Relaxed structures from a DFT study of interstitial H near the interface of amorphous HfO2 on amorphous InGaZn4O7

They can include metastable forms and reference structures, such as a clean host or a free molecule. Learned potentials proposed many of the starting structures, and made any amorphous part.

A periodic cell (Ga22HHf80In22O314Zn88, charge +1), relaxed in HSE06:
527
Lattice="11 11 0 -11 11 0 0 0 26.5684" pbc="T T T"
O -6.601 8.617 0.1
O 4.413 8.617 0.07
O -0.047 18.122 0.548
O 2.966 6.475 0.618
O -0.044 7.12 0.552
O 2.952 17.483 0.626
In 1.499 2.527 0.846
In 1.471 13.529 0.846
O -4.22 8.973 0.898
O 6.79 8.979 0.885
O -1.283 9.501 0.889
O -1.274 20.505 0.885
Zn 0.151 10.802 1.044
Zn 0.166 21.804 1.045
Zn -3.656 7.105 1.105
Zn -3.658 18.11 1.099
O -4.835 5.552 1.308
Zn 2.867 8.389 1.343
O -4.827 16.55 1.313
Zn -8.142 8.386 1.382
O 1.878 9.988 1.418
Zn -5.106 12.802 1.433
Zn 5.9 12.803 1.415
O 1.318 4.491 1.455
O -9.135 9.979 1.485
O -5.834 10.983 1.512
O 5.167 10.988 1.485
O 1.3 15.489 1.465
In -3.015 10.516 1.564
In 7.995 10.521 1.552
Zn 4.41 6.01 1.933
Zn 4.409 17.022 1.943
O -0.122 1.601 2.008
O -0.136 12.593 2.016
Zn 3.325 11.081 2.14
Zn -0.825 7.92 2.19
Zn -7.677 11.073 2.168
Zn -0.824 18.924 2.188
O -3.19 12.437 2.287
O 7.82 12.442 2.267
Zn -5.452 9.167 2.478
Zn 5.554 9.19 2.457
O -8.37 12.878 2.479
O 2.621 12.876 2.469
O -5.617 14.247 2.593
O 5.384 14.242 2.576
Ga -1.693 2.364 2.749
O -2.11 4.123 2.683
Zn -4.091 4.37 2.695
O -2.113 15.119 2.693
Zn -4.09 15.373 2.704
O -2.568 7.241 2.783
O -6.763 7.831 2.823
O 4.253 7.84 2.787
Ga -1.702 13.359 2.764
O -2.569 18.24 2.781
Zn 1.477 5.184 3.213
Zn 1.472 16.184 3.217
O 3.457 5.47 3.622
O -3.945 9.956 3.568
O 7.059 9.964 3.558
O 3.452 16.454 3.614
Zn 0.985 1.853 3.723
O 0.112 6.499 3.67
Zn 0.984 12.856 3.716
In -7.27 14.229 3.747
In 3.73 14.225 3.729
O 0.108 17.503 3.675
O -0.718 9.16 3.929
O -0.735 20.161 3.93
O -7.02 10.573 4.016
O 3.99 10.566 3.985
In -1.966 5.695 4.124
In -1.965 16.699 4.125
O 1.726 3.544 4.433
Zn -2.787 8.655 4.41
Zn 8.206 8.654 4.4
Zn -5.223 11.22 4.395
Zn 5.783 11.223 4.391
O 1.728 14.539 4.435
O -1.042 1.871 4.486
Ga 3.71 7.149 4.477
O -1.041 12.87 4.497
Ga 3.669 18.115 4.519
O -3.924 4.874 4.616
O 2.213 8.336 4.617
O -3.922 15.879 4.627
O 2.193 19.341 4.618
Zn -0.86 10.933 4.721
Zn 10.134 10.934 4.722
Ga 0.418 7.933 4.79
Ga 0.4 18.941 4.796
O -5.998 13.081 5.046
O 5.004 13.078 5.028
O -9.727 11.305 5.107
O 1.286 11.311 5.092
Ga -8.266 10.035 5.185
Ga 2.746 10.041 5.167
Zn -4.65 14.37 5.502
Zn 6.349 14.369 5.499
O -2.74 7.184 5.669
O -5.953 7.41 5.679
O 5.059 7.422 5.671
O -2.735 18.191 5.673
Zn 1.002 4.643 5.938
O -0.991 4.937 5.86
Zn 1.019 15.664 5.929
O -0.981 15.946 5.861
Zn -1.455 3.04 6.09
Zn -4.493 6.149 6.067
O -2.096 10.431 6.119
O 8.907 10.437 6.129
Zn -1.452 14.048 6.093
Zn -4.492 17.149 6.076
O 2.254 6.006 6.448
O -4.99 10.857 6.381
O 6.022 10.866 6.38
O 2.301 17.045 6.371
O 0.043 7.919 6.577
O 0.042 18.93 6.593
Ga 1.173 1.318 6.677
Ga 1.184 12.341 6.651
O -3.244 13.423 6.744
O 7.757 13.426 6.745
Zn -5.646 8.99 6.766
Zn 5.357 9.002 6.768
Zn -6.342 12.301 6.775
Zn 4.651 12.298 6.753
O 0.425 2.95 6.94
O -7.679 9.538 6.89
O 3.356 9.597 6.869
Ga -3.321 11.512 6.945
O 0.433 13.969 6.93
O -5.645 15.531 6.908
O 5.364 15.538 6.895
Ga 7.686 11.518 6.957
In -1.552 6.548 7.319
In -1.548 17.547 7.317
Zn -0.836 9.553 7.362
O -8.156 12.137 7.431
O 2.842 12.171 7.429
Zn -0.863 20.551 7.385
Zn 3.678 5.257 7.516
Zn 3.695 16.286 7.495
Zn 1.942 18.585 7.603
Zn 1.868 7.513 7.67
O 0.153 11.251 7.721
O 0.146 0.234 7.757
O -3.356 5.52 8.01
O -3.361 16.519 7.996
O -4.657 8.338 8.364
O 6.336 8.352 8.377
In -4.423 14.654 8.428
In 6.585 14.669 8.424
Ga -8.331 10.441 8.479
Ga 2.656 10.439 8.452
O -5.758 13.017 8.507
O 5.245 13.04 8.472
Zn 0.643 3.874 8.729
O -0.303 5.577 8.732
Zn 0.65 14.878 8.72
O -0.303 16.577 8.726
O -1.606 8.381 8.759
O 1.479 9.042 8.844
O -3.299 11.25 8.751
O 7.726 11.255 8.764
O -1.616 19.393 8.816
O 3.5 6.867 8.916
O 2.607 15.139 8.922
O 3.509 17.88 8.882
O 1.505 20.037 8.868
O 2.605 4.113 8.951
Zn -7.678 13.327 9.228
Zn 3.32 13.346 9.195
Ga 0.253 11.907 9.443
Ga 0.251 0.897 9.477
Zn -6.364 8.348 9.476
Zn 4.62 8.348 9.477
In -4.252 6.459 9.62
O -6.794 10.246 9.607
O 4.184 10.242 9.591
Zn -5.243 11.526 9.612
Zn 5.721 11.537 9.552
In -4.27 17.46 9.593
O -0.31 2.567 9.825
In -3.292 9.333 9.803
O 2.046 11.737 9.837
O -0.297 13.576 9.818
In 7.683 9.356 9.853
O -8.949 11.741 9.855
O -5.627 15.882 10.049
O 5.364 15.899 10.037
In -0.06 8.933 10.296
In -0.035 19.937 10.289
O 10.137 10.837 10.436
O -0.879 10.867 10.39
Zn -2.723 12.334 10.427
O -3.63 14.093 10.393
O 7.368 14.138 10.414
In 3.325 5.475 10.486
Ga -0.716 5.92 10.464
Zn 8.228 12.365 10.457
In 3.325 16.495 10.461
Ga -0.718 16.904 10.453
O -2.56 6.119 10.886
O -4.929 7.986 10.866
O 6.057 7.962 10.868
O -2.571 17.087 10.861
O 4.075 13.096 11.023
O 0.523 7.123 11.08
O -4.079 10.973 11.096
O 6.825 11.046 11.063
O -6.921 13.075 11.062
O 0.459 18.138 11.123
Zn -5.422 14.327 11.372
Zn 5.569 14.362 11.366
O -2.06 8.861 11.489
In -7.653 10.971 11.538
In 3.304 10.963 11.51
Zn -2.569 4.271 11.644
O 8.801 8.913 11.618
Zn -2.557 15.213 11.603
O -0.571 4.552 11.712
O -0.571 15.535 11.698
Zn -0.229 2.628 11.778
Zn -0.209 13.603 11.78
O -9.385 9.792 11.941
O 1.593 9.781 11.937
O 2.293 4.589 12.095
O 3.731 6.871 12.132
O 2.301 15.606 12.082
O 3.721 17.906 12.077
Zn 2.068 7.93 12.173
Zn -1.589 10.612 12.242
Zn 2.064 18.945 12.176
Zn 9.476 10.647 12.295
O -1.91 12.598 12.301
O 9.082 12.606 12.314
Zn -8.255 13.661 12.416
Zn 2.773 13.677 12.382
Zn -2.681 7.382 12.55
Zn -2.645 18.253 12.505
Ga -5.821 7.944 12.577
Ga 5.181 7.94 12.575
O -6.276 9.734 12.598
O 4.682 9.704 12.572
Zn 6.117 11.083 12.845
Zn -4.62 10.782 12.943
O 1.014 1.819 12.983
O 1.069 12.796 12.957
Zn 0.547 5.443 13.087
Zn 0.552 16.443 13.068
O -5.861 15.017 13.173
O 5.144 15.043 13.173
H 7.676 9.332 13.271
O -4.438 7.035 13.426
O 3.897 11.928 13.41
O 6.589 7.109 13.479
O -7.292 11.929 13.471
O -2.831 15.09 13.532
O -2.788 4.122 13.576
Zn 3.469 5.111 13.636
Zn 3.482 16.12 13.623
Zn -9.902 10.844 13.705
Zn 1.028 10.835 13.69
O 1.402 7.112 13.792
O -4.47 12.617 13.783
O 6.569 12.734 13.836
O 1.41 18.104 13.782
O -1.436 6.655 13.892
O -0.8 9.956 13.876
Ga -2.738 13.259 13.871
Ga 8.32 13.294 13.904
O -1.414 17.609 13.865
O -0.748 20.955 13.927
Zn -4.489 5.096 13.969
O 7.324 9.883 13.986
Zn -4.515 16.092 13.95
Zn -0.246 8.113 14.346
O -3.831 9.592 14.294
O 2.937 3.192 14.418
O 2.969 14.162 14.377
Zn -0.247 19.085 14.35
Zn -6.909 10.251 14.614
Zn 4.069 10.27 14.619
O -0.072 15.219 14.608
O -0.071 4.261 14.651
O -6.469 8.186 14.724
Hf -6.207 13.23 14.686
Hf 4.827 13.286 14.721
O 4.549 8.223 14.77
O -8.792 9.705 14.903
O 2.196 9.721 14.889
Hf 1.111 2.66 14.989
Hf 1.152 13.671 14.979
O -1.696 12.497 15.18
O 9.371 12.564 15.229
Hf -1.735 16.19 15.305
Hf -1.718 5.261 15.359
Hf 2.579 7.715 15.435
Hf -2.252 10.32 15.377
O 3.095 16.734 15.449
Hf 2.598 18.696 15.42
O 3.125 5.764 15.461
Hf -4.484 7.85 15.532
Hf 8.854 10.339 15.46
O -3.733 5.901 15.623
Hf 6.451 7.74 15.635
O -10.004 11.823 15.618
O 0.982 11.84 15.585
O -3.759 16.828 15.614
O -6.229 11.686 16.028
O 4.779 11.704 16.027
O -2.592 19.394 15.999
O -2.52 8.342 16.117
O -5.919 14.751 16.058
O 5.093 14.797 16.069
O -2.814 3.768 16.246
O 0.656 7.941 16.171
O -2.823 14.698 16.201
O 0.661 18.92 16.159
O -3.467 11.45 16.549
O 7.549 11.453 16.527
O -0.741 9.991 16.62
O -0.715 20.951 16.728
O 1.804 3.296 16.81
O 1.841 14.297 16.793
Hf -9.644 10.248 16.893
Hf 1.311 10.274 16.873
O -5.619 6.577 17.024
O 5.41 6.589 17.045
O -5.116 9.106 17.024
O 5.879 9.112 17.023
O -1.238 17.003 17.045
Hf 3.368 4.604 17.126
O -1.176 6.029 17.145
O -8.063 8.771 17.174
O 2.901 8.777 17.201
Hf -2.271 13.038 17.235
Hf 3.369 15.643 17.155
Hf 8.726 13.091 17.259
Hf -4.409 4.737 17.387
Hf -4.39 15.669 17.386
Hf -0.901 8.04 17.475
Hf -0.808 18.935 17.537
Hf -5.149 11.075 17.675
Hf 5.847 11.077 17.669
O -0.752 14.494 18.033
O -0.77 3.503 18.078
O -9.06 11.684 18.108
O 1.948 11.699 18.073
Hf -6.511 7.941 18.192
Hf 4.454 7.937 18.222
O -0.846 1.021 18.304
O 2.989 6.225 18.307
O -0.834 12.02 18.298
O -3.739 13.875 18.343
O 7.229 13.88 18.342
O 2.958 17.249 18.329
Hf 0.9 2.298 18.513
Hf 0.905 13.297 18.508
O -6.111 15.28 18.492
O 4.876 15.281 18.516
O 0.33 9.396 18.653
O -3.305 16.805 18.722
O 0.483 20.25 18.674
O -3.322 5.834 18.753
O -2.249 8.674 18.921
O -2.215 19.658 18.896
O -6.269 9.897 18.986
O 4.724 9.889 18.968
O -3.485 11.32 19.005
O 7.493 11.314 18.993
O 0.161 17.659 19.149
O 2.328 3.808 19.188
Hf -1.451 5.111 19.197
O -5.892 12.502 19.213
O 5.083 12.493 19.212
O 2.307 14.816 19.186
Hf -1.428 16.084 19.162
O 0.313 6.863 19.336
Hf -1.634 10.606 19.585
Hf 9.327 10.611 19.581
O -5.373 7.431 19.841
O 5.646 7.427 19.834
Hf 1.853 5.678 20.073
Hf 4.167 14.233 20.093
Hf -6.795 14.253 20.087
Hf 1.807 16.678 20.067
Hf -3.341 7.689 20.292
Hf 7.678 7.677 20.276
Hf -3.772 12.999 20.341
Hf 7.186 13.005 20.325
O -2.368 3.655 20.385
Hf 1.075 8.764 20.376
O -2.331 14.619 20.39
O 0.618 2.04 20.518
O 0.643 12.987 20.511
Hf 1.148 19.901 20.479
O 2.777 7.564 20.595
O 2.402 10.3 20.587
O -8.577 10.409 20.626
Hf -6.612 11.013 20.573
Hf 4.356 10.976 20.563
O 2.72 18.575 20.632
O -0.066 4.684 20.733
O -0.052 15.659 20.74
O 8.965 12.145 20.836
O -2.011 6.415 20.925
O -2.002 12.118 20.862
O -2.024 17.385 20.926
O -0.139 21.402 21.044
O -0.116 10.33 21.061
O -5.088 14.438 21.103
O 5.873 14.421 21.111
O 3.551 4.97 21.202
O -7.635 12.718 21.189
O 3.329 12.663 21.188
O 3.522 15.975 21.179
O -2.649 9.514 21.289
O 8.356 9.521 21.264
O -4.82 11.528 21.443
O 6.165 11.52 21.421
Hf -1.012 2.757 21.574
Hf -0.963 13.734 21.571
Hf -6.309 7.398 21.676
Hf 4.706 7.391 21.677
O 4.737 9.446 21.885
O -6.275 9.455 21.888
Hf 1.583 11.707 21.853
Hf -9.405 11.832 21.869
O -0.045 18.982 22.037
O -0.034 7.98 22.069
O 6.733 7.979 22.142
O -4.288 7.98 22.158
O 1.406 5.932 22.309
O 1.384 16.936 22.308
Hf -0.782 5.906 22.461
Hf -0.794 16.883 22.457
O -5.278 5.891 22.632
O 5.744 5.896 22.645
Hf -4.388 10.029 22.714
Hf 6.626 10.03 22.691
O -3.172 13.531 22.668
O 7.841 13.55 22.655
O 1.7 3.18 22.923
Hf -1.104 9.867 22.861
O -0.159 12.148 22.947
Hf -1.081 20.876 22.858
O -0.163 1.171 22.964
O -9.44 9.717 22.977
O 1.62 9.722 23.03
O 1.714 14.241 22.955
Hf -4.468 15.077 22.976
Hf 6.523 15.082 22.967
Hf 2.907 4.627 23.13
Hf 2.926 15.67 23.129
O -0.709 3.958 23.202
O -0.711 14.941 23.199
O -2.737 5.5 23.421
O 3.571 7.322 23.357
O -2.727 16.491 23.435
O 3.552 18.298 23.35
Hf 1.54 7.704 23.472
O 8.302 10.9 23.535
Hf 1.518 18.693 23.463
O -2.713 10.885 23.56
O -6.395 14.487 23.626
O 4.604 14.494 23.624
O -2.16 8.274 23.789
O -8.58 11.963 23.774
O 2.354 11.991 23.794
O -2.151 19.286 23.782
Hf -3.885 7.084 24.101
Hf -3.874 18.087 24.089
O -5.275 11.605 24.242
O 5.736 11.612 24.223
Hf 0.497 2.483 24.517
O -0.044 6.725 24.479
O -4.933 8.901 24.49
O 6.089 8.908 24.471
Hf 0.534 13.462 24.496
O -0.051 17.73 24.476
Hf -3.245 12.509 24.643
Hf 7.744 12.511 24.631
O 2.449 5.682 24.822
O -0.226 9.68 24.756
Hf 4.056 12.891 24.848
O 2.437 16.698 24.835
O -0.22 20.691 24.758
Zn -1.883 4.163 24.891
Hf -6.928 12.883 24.862
Zn -1.864 15.137 24.893
Hf -9.159 10.44 24.987
Hf 1.843 10.43 25.022
O -3.823 14.576 24.964
O 7.169 14.584 24.95
O -1.477 2.12 25.116
O -1.461 13.102 25.103
O -5.404 6.124 25.241
O 5.615 6.123 25.244
O 2.134 8.401 25.294
O 2.151 19.429 25.263
Hf -7.094 7.164 25.447
Hf 3.921 7.151 25.437
O 2.381 2.924 25.563
O 2.394 13.919 25.589
Hf -1.15 19.11 25.649
O -0.03 4.129 25.737
Hf -1.147 8.102 25.65
O 3.677 11.03 25.741
O -0.015 15.108 25.737
O -7.339 11.034 25.773
O -2.805 6.996 25.907
O -2.803 18.008 25.904
O 0.824 0.898 26.036
Hf 5.575 10.194 26.03
O 0.818 11.896 26.048
Hf -5.438 10.191 26.056
O -3.713 11.388 26.306
O 7.3 11.385 26.288
Zn -5.083 15.407 26.26
Zn 5.902 15.407 26.255
Hf 1.094 5.654 26.388
O -5.9 13.618 26.386
O 5.109 13.609 26.364
Hf 1.086 16.645 26.395
